Relaxed point defects in MnFe6Co5 (Cmmm)

Each is one defect in a periodic cell, named by the atoms that it adds and removes. Nearby atoms may have rearranged, and its site needn't be the most stable one. Unless it was free, the lattice is the bulk crystal's, which may come from another functional.

Ti in place of one Mn atom (Co30Fe36Mn5Ti, net moment 170 μB), relaxed in r2SCAN:
72
Lattice="-6.0412 -6.0451 5.6935 -6.0412 6.0451 5.6935 -6.0412 6.0451 -5.6935" pbc="T T T"
Co -8.051 4.029 -2.846
Fe -8.054 6.047 -1.453
Fe -8.052 2.043 -1.436
Fe -4.023 2.043 -1.436
Fe -10.066 4.008 -1.436
Fe -6.038 4.005 -1.435
Fe -10.066 8.086 -1.436
Ti -12.079 0.002 0.001
Mn -8.058 0.002 0.001
Mn -4.018 0.002 0.001
Co -10.053 2.021 0.001
Co -6.038 2.004 0.001
Co -2.022 2.021 0.001
Co -12.079 4.043 0.001
Co -8.05 4.046 0.001
Mn -10.066 6.047 0.001
Co -8.05 8.049 0.001
Co -12.079 8.051 0.001
Fe -8.052 2.043 1.438
Fe -4.023 2.043 1.438
Fe -10.066 4.008 1.439
Fe -6.038 4.005 1.437
Fe -10.066 8.086 1.439
Fe -10.056 0.002 1.468
Fe -6.038 0.002 1.453
Fe -2.019 0.002 1.468
Fe -12.079 2.057 1.451
Fe -12.079 6.047 1.455
Fe -8.054 6.047 1.455
Fe -12.079 10.037 1.451
Co -10.065 -2.016 2.848
Co -6.038 -2.01 2.843
Co -14.093 2.02 2.848
Co -10.065 2.02 2.848
Co -6.038 2.014 2.843
Co -8.051 4.029 2.848
Co -14.087 6.047 2.846
Co -10.071 6.047 2.846
Co -12.079 0.002 2.868
Co -8.046 0.002 2.85
Co -4.03 0.002 2.85
Co -12.079 4.035 2.853
Co -12.079 8.059 2.853
Fe -6.038 -3.988 4.245
Fe -10.062 0.002 4.241
Fe -6.038 0.002 4.241
Fe -6.038 3.992 4.246
Fe -16.097 6.047 4.228
Fe -12.079 6.047 4.243
Fe -8.06 6.047 4.228
Fe -8.051 -2.036 4.258
Fe -12.079 2.044 4.259
Fe -8.051 2.04 4.258
Fe -14.093 4.006 4.257
Fe -10.065 4.006 4.258
Co -10.067 -2 5.695
Mn -12.079 0.002 5.695
Mn -8.051 0.002 5.695
Co -10.067 2.004 5.695
Co -16.095 4.028 5.695
Co -12.079 4.045 5.695
Co -8.063 4.028 5.695
Fe -8.051 -2.036 7.132
Fe -10.062 0.002 7.149
Fe -12.079 2.044 7.131
Fe -8.051 2.04 7.132
Fe -14.093 4.006 7.132
Fe -10.065 4.006 7.132
Co -10.065 -2.016 8.542
Co -12.079 0.002 8.522
Co -14.092 2.02 8.542
Co -10.065 2.02 8.542

Ti in place of one Fe atom (Co30Fe35Mn6Ti, net moment 170.5 μB), relaxed in r2SCAN:
72
Lattice="-6.0412 -6.0451 5.6935 -6.0412 6.0451 5.6935 -6.0412 6.0451 -5.6935" pbc="T T T"
Co -8.051 4.031 -2.844
Fe -8.052 6.047 -1.455
Fe -8.054 2.046 -1.434
Fe -4.022 2.046 -1.434
Fe -10.064 4.008 -1.438
Fe -6.038 4.016 -1.429
Fe -10.064 8.086 -1.438
Mn -12.079 0.002 0.008
Mn -8.051 0.002 0.001
Mn -4.024 0.002 0.001
Co -10.066 2.002 0.001
Co -6.038 2.004 0.003
Co -2.01 2.002 0.001
Co -8.05 4.043 0.003
Mn -10.054 6.047 -0.008
Co -8.05 8.051 0.003
Fe -12.079 2.039 1.442
Fe -8.05 2.042 1.44
Fe -4.025 2.042 1.44
Fe -10.056 3.999 1.436
Fe -6.038 4.006 1.439
Ti -12.079 6.047 1.414
Fe -10.056 8.095 1.436
Fe -12.079 10.055 1.442
Fe -10.064 0.002 1.458
Fe -6.038 0.002 1.458
Fe -2.011 0.002 1.458
Fe -8.056 6.047 1.457
Co -10.065 -2.015 2.849
Co -6.038 -2.018 2.847
Co -8.052 0.002 2.845
Co -4.023 0.002 2.845
Co -14.093 2.018 2.849
Co -10.065 2.018 2.849
Co -6.038 2.022 2.846
Co -8.052 4.029 2.847
Co -12.079 0.002 2.851
Co -12.079 4.003 2.868
Co -14.115 6.047 2.872
Co -10.043 6.047 2.872
Co -12.079 8.091 2.868
Fe -6.038 -4.013 4.247
Fe -10.065 0.002 4.239
Fe -6.038 0.002 4.229
Fe -6.038 4.017 4.247
Fe -16.114 6.047 4.244
Fe -8.044 6.047 4.244
Fe -8.053 -2.037 4.255
Fe -12.079 2.033 4.264
Fe -8.053 2.041 4.255
Fe -14.095 4.002 4.26
Fe -10.063 4.002 4.26
Fe -12.079 6.047 4.251
Co -10.067 -2.002 5.696
Co -6.038 -2.041 5.671
Mn -12.079 0.002 5.701
Mn -8.062 0.002 5.685
Co -10.067 2.006 5.696
Co -6.038 2.046 5.671
Co -16.107 4.047 5.694
Co -12.079 4.045 5.697
Co -8.051 4.047 5.694
Fe -8.06 -2.046 7.129
Fe -12.079 2.043 7.133
Fe -8.06 2.05 7.129
Fe -14.092 4.007 7.134
Fe -10.066 4.007 7.134
Fe -10.061 0.002 7.15
Co -10.065 -2.016 8.54
Co -12.079 0.002 8.536
Co -14.093 2.02 8.541
Co -10.065 2.02 8.54

Ti in place of one Co atom (Co29Fe36Mn6Ti, net moment 171.4 μB), relaxed in r2SCAN:
72
Lattice="-6.0412 -6.0451 5.6935 -6.0412 6.0451 5.6935 -6.0412 6.0451 -5.6935" pbc="T T T"
Co -8.038 4.029 -2.855
Co -4.037 4.029 -2.855
Co -6.038 6.039 -2.837
Co -8.056 8.059 -2.836
Fe -10.023 4.001 -1.476
Fe -8.052 6.043 -1.453
Fe -8.05 2.043 -1.437
Fe -4.026 2.043 -1.437
Fe -6.038 4.008 -1.432
Fe -10.068 8.089 -1.437
Mn -12.079 0.005 0.001
Mn -8.052 0.002 0.001
Mn -4.023 0.002 0.001
Co -10.062 1.998 0.001
Co -6.038 2.006 0.001
Co -2.014 1.999 0.001
Co -8.047 4.044 0.001
Ti -12.079 4.071 0.001
Mn -10.077 6.036 0.001
Co -8.057 8.044 0.001
Co -12.079 8.056 0.001
Fe -6.038 0.005 1.449
Fe -8.05 2.043 1.44
Fe -4.026 2.043 1.439
Fe -6.038 4.008 1.434
Fe -10.068 8.089 1.44
Fe -12.079 10.052 1.436
Fe -10.066 0.002 1.455
Fe -2.009 0.002 1.455
Fe -12.079 2.009 1.478
Fe -10.023 4.001 1.478
Fe -8.052 6.043 1.456
Fe -12.079 6.096 1.5
Co -6.038 -2.015 2.829
Co -8.057 0.005 2.839
Co -4.019 0.005 2.839
Co -6.038 2.035 2.836
Co -6.038 6.039 2.839
Co -8.056 8.059 2.839
Co -10.061 2.014 2.858
Co -12.079 4.03 2.867
Co -8.038 4.029 2.858
Co -4.037 4.029 2.857
Co -14.098 6.05 2.857
Co -10.06 6.05 2.857
Co -12.079 8.08 2.86
Fe -6.038 -4.036 4.218
Fe -8.094 -2.044 4.218
Fe -10.065 -0.002 4.241
Fe -6.038 0.05 4.196
Fe -16.108 6.047 4.241
Fe -12.079 6.05 4.247
Fe -8.051 6.047 4.241
Fe -12.079 2.043 4.263
Fe -8.049 2.044 4.257
Fe -14.095 4.003 4.262
Fe -10.063 4.003 4.262
Fe -6.038 4.007 4.26
Co -10.069 -2.001 5.695
Mn -12.079 0.003 5.695
Mn -8.039 -0.009 5.695
Co -10.06 1.999 5.695
Co -16.108 4.046 5.695
Co -12.079 4.045 5.695
Co -8.05 4.045 5.695
Fe -10.065 -0.002 7.149
Fe -12.079 2.043 7.126
Fe -8.049 2.044 7.133
Fe -14.095 4.003 7.128
Fe -10.063 4.003 7.127
Fe -8.094 -2.044 7.171
Co -10.061 2.014 8.532
